Relaxed structures: Fm-3m LaS(100) on Pm-3m LaB6(111)

5 cells of LaS(100) on 3 of LaB6(111), with [001] along [10-1]; the film is strained by +3.9% and +0.0% in the plane and −0.6% along its normal. The learned potential PET-MAD placed the film on the substrate, for up to three pairs of terminations. DFT then relaxed up to 6 Å on each side of the interface, with the rest of the substrate held and the rest of the film rigid, and the same atoms of each slab alone.

The interface (90 B, 35 La and 20 S atoms), relaxed in r2SCAN+rVV10:
145
Lattice="5.8659 0 0 -2.9329 15.2401 0 0 0 35.84" pbc="T T F"
B 0.809 0.465 7.02
B 5.06 0.463 7.025
B 2.936 4.149 7.022
B 2.127 5.543 7.025
B 3.742 5.545 7.02
B 0.003 9.229 7.022
B -0.806 10.623 7.025
B 0.809 10.625 7.02
B 2.936 14.309 7.022
La -0.007 3.385 7.43
La 2.926 8.465 7.43
La -0.007 13.545 7.43
B 2.934 2.686 7.747
B 0.001 7.766 7.747
B 2.934 12.846 7.747
B 2.072 1.197 7.751
B 3.797 1.196 7.752
B -0.861 6.277 7.751
B 0.864 6.276 7.752
B -2.069 11.356 7.752
B 2.072 11.357 7.751
B 2.933 0.692 9.234
B 2.064 2.196 9.231
B 3.801 2.195 9.232
B 0 5.772 9.234
B -0.869 7.276 9.231
B 0.867 7.275 9.232
B 2.933 10.852 9.234
B -2.065 12.355 9.232
B 2.064 12.356 9.231
La 2.936 5.074 9.788
La 0.003 10.154 9.788
La -2.93 15.234 9.788
B 0.879 2.88 10.207
B 4.985 2.88 10.208
B -0.002 4.404 10.209
B 2.052 7.96 10.208
B 3.812 7.96 10.207
B 2.931 9.484 10.209
B -0.881 13.04 10.208
B 0.879 13.04 10.207
B -0.002 14.564 10.209
B 0 2.37 11.652
B 0.88 3.895 11.652
B 4.985 3.895 11.652
B 2.933 7.45 11.652
B 2.052 8.975 11.652
B 3.814 8.975 11.652
B 0 12.53 11.652
B -0.881 14.055 11.652
B 0.88 14.055 11.652
La 2.933 1.693 12.131
La 0 6.773 12.131
La 2.933 11.853 12.131
B 0.01 1.024 12.628
B 2.046 4.563 12.625
B 3.805 4.568 12.623
B 2.922 6.094 12.62
B -0.879 9.651 12.62
B 0.883 9.651 12.628
B 0.003 11.176 12.621
B -2.044 14.737 12.624
B 2.056 14.74 12.633
B -0.89 10.671 14.046
B 0.914 0.515 14.061
B 5.01 0.52 14.077
B 2.924 4.053 14.067
B 2.03 5.589 14.058
B 3.793 5.589 14.055
B -0.012 9.14 14.062
B 0.876 10.676 14.066
B 2.952 14.226 14.063
La 0.003 3.413 14.522
La 2.917 8.465 14.537
La 0.02 13.551 14.497
B 2.099 1.173 15.046
B -0.916 6.254 15.026
B 0.843 6.267 15.023
B -0.041 7.782 15.027
B -2.059 11.34 15.012
B 2.046 11.368 15.035
B 2.943 12.879 15.036
B 3.857 1.189 15.076
B 2.961 2.714 15.063
B 2.978 0.679 16.531
B 2.082 2.194 16.504
B 3.828 2.205 16.54
B -0.041 5.743 16.482
B -0.942 7.261 16.487
B 0.817 7.276 16.487
B 2.941 10.838 16.468
B -2.015 12.342 16.466
B 2.104 12.361 16.51
La 0.173 0.014 16.816
La 2.813 5.15 16.8
La -0.046 10.073 16.848
B 0.811 2.912 17.236
B 2.9 9.403 17.221
B -0.742 13.056 17.211
B 3.684 7.95 17.346
B 2.046 8.015 17.251
B 0.892 13.076 17.35
B 0.065 14.476 17.342
B 5.063 2.911 17.358
B 0.015 4.35 17.361
La -0.7 6.371 19.382
La 1.53 3.089 19.817
La -1.067 12.471 19.814
La 2.34 9.129 19.884
La 4.402 0.128 19.978
S 1.435 0.163 19.968
S 2.16 6.053 19.964
S -0.583 9.397 19.957
S 1.903 12.28 20.069
S 4.468 3.083 20.159
S -0.963 6.23 22.695
S 4.672 0.117 22.848
S 1.757 3.164 22.805
S 2.018 9.255 22.84
S -1.072 12.311 22.789
La 1.733 0.116 22.897
La 4.702 3.192 22.946
La 1.958 6.213 22.864
La -0.911 9.263 22.881
La 1.861 12.302 22.923
S 1.871 0.12 25.773
La 4.807 0.124 25.78
La 1.874 3.172 25.78
S 4.803 3.168 25.773
La -1.059 6.22 25.78
S 1.871 6.216 25.773
S -1.062 9.264 25.773
La 1.874 9.268 25.78
La -1.059 12.316 25.78
S 1.871 12.312 25.773
La 1.87 0.119 28.555
La 4.803 3.167 28.555
La 1.87 6.215 28.555
La -1.063 9.263 28.555
La 1.87 12.311 28.555
S 4.804 0.118 28.801
S 1.871 3.166 28.801
S -1.062 6.214 28.801
S 1.871 9.262 28.801
S -1.062 12.31 28.801

The strained slab of Fm-3m LaS(100) alone (20 La and 20 S atoms), relaxed in r2SCAN+rVV10:
40
Lattice="5.8659 0 0 -2.9329 15.2401 0 0 0 22.4" pbc="T T F"
S 1.871 0.136 6.717
S 4.804 3.184 6.716
S 1.871 6.232 6.717
S -1.061 9.279 6.717
S 1.871 12.328 6.717
La 4.804 0.137 6.964
La 1.872 3.182 6.964
La -1.062 6.231 6.964
La 1.872 9.28 6.964
La -1.062 12.327 6.964
La 1.873 0.136 9.728
La 4.805 3.183 9.728
La 1.872 6.229 9.728
La -1.061 9.279 9.728
La 1.873 12.323 9.728
S 4.806 0.134 9.756
S 1.873 3.183 9.756
S -1.06 6.231 9.756
S 1.872 9.277 9.756
S -1.06 12.328 9.756
S 1.871 0.129 12.646
S 4.804 3.177 12.646
S 1.871 6.225 12.646
S -1.062 9.273 12.646
S 1.871 12.321 12.646
La 4.808 0.133 12.653
La 1.875 3.181 12.653
La -1.058 6.229 12.653
La 1.875 9.277 12.653
La -1.058 12.325 12.653
La 1.87 0.128 15.428
La 4.803 3.176 15.428
La 1.87 6.224 15.428
La -1.063 9.272 15.428
La 1.87 12.32 15.428
S 4.804 0.127 15.674
S 1.872 3.175 15.674
S -1.062 6.223 15.674
S 1.871 9.271 15.674
S -1.062 12.319 15.674
